Relaxed crystal structures

Bi2(SeO3)2(SeO4) (C2/c), relaxed in r2SCAN:
{"group": "C2/c", "cell": {"a": 15.994, "b": 7.568, "c": 8.089, "beta": 112.99}, "sites": [["Bi", "8f", 0.18, 0.1536, 0.1505], ["Se", "4e", 0, 0.8911, 0.25], ["Se", "8f", 0.1261, 0.4271, 0.4675], ["O", "8f", 0.0196, 0.2282, 0.9318], ["O", "8f", 0.0927, 0.0121, 0.305], ["O", "8f", 0.1294, 0.3747, 0.2654], ["O", "8f", 0.1914, 0.2711, 0.6112], ["O", "8f", 0.2053, 0.3995, 0.0185]]}

BiInO4 (I41md), relaxed in r2SCAN:
{"group": "I4_1md", "cell": {"a": 6.954, "c": 6.659}, "sites": [["Bi", "4a", 0, 0, 0], ["In", "4a", 0, 0, 0.4861], ["O", "8b", 0, 0.3096, -0.0013], ["O", "8b", 0, 0.305, 0.484]]}

Bi3ScO6 (Iba2), relaxed in r2SCAN:
{"group": "Iba2", "cell": {"a": 11.076, "b": 10.83, "c": 10.919}, "sites": [["Bi", "4a", 0, 0, 0], ["Bi", "4b", 0, 0.5, 0.0388], ["Bi", "8c", 0.0207, 0.2529, 0.2823], ["Bi", "8c", 0.2428, 0.2605, 0.0391], ["Sc", "8c", 0.2283, 0.0126, 0.2916], ["O", "8c", 0.1283, 0.1251, 0.1762], ["O", "8c", 0.1011, 0.1097, 0.8546], ["O", "8c", 0.1251, 0.5477, 0.3984], ["O", "8c", 0.0899, 0.3033, 0.62], ["O", "8c", 0.1383, 0.1259, 0.4242], ["O", "8c", 0.1953, 0.3927, 0.1702]]}
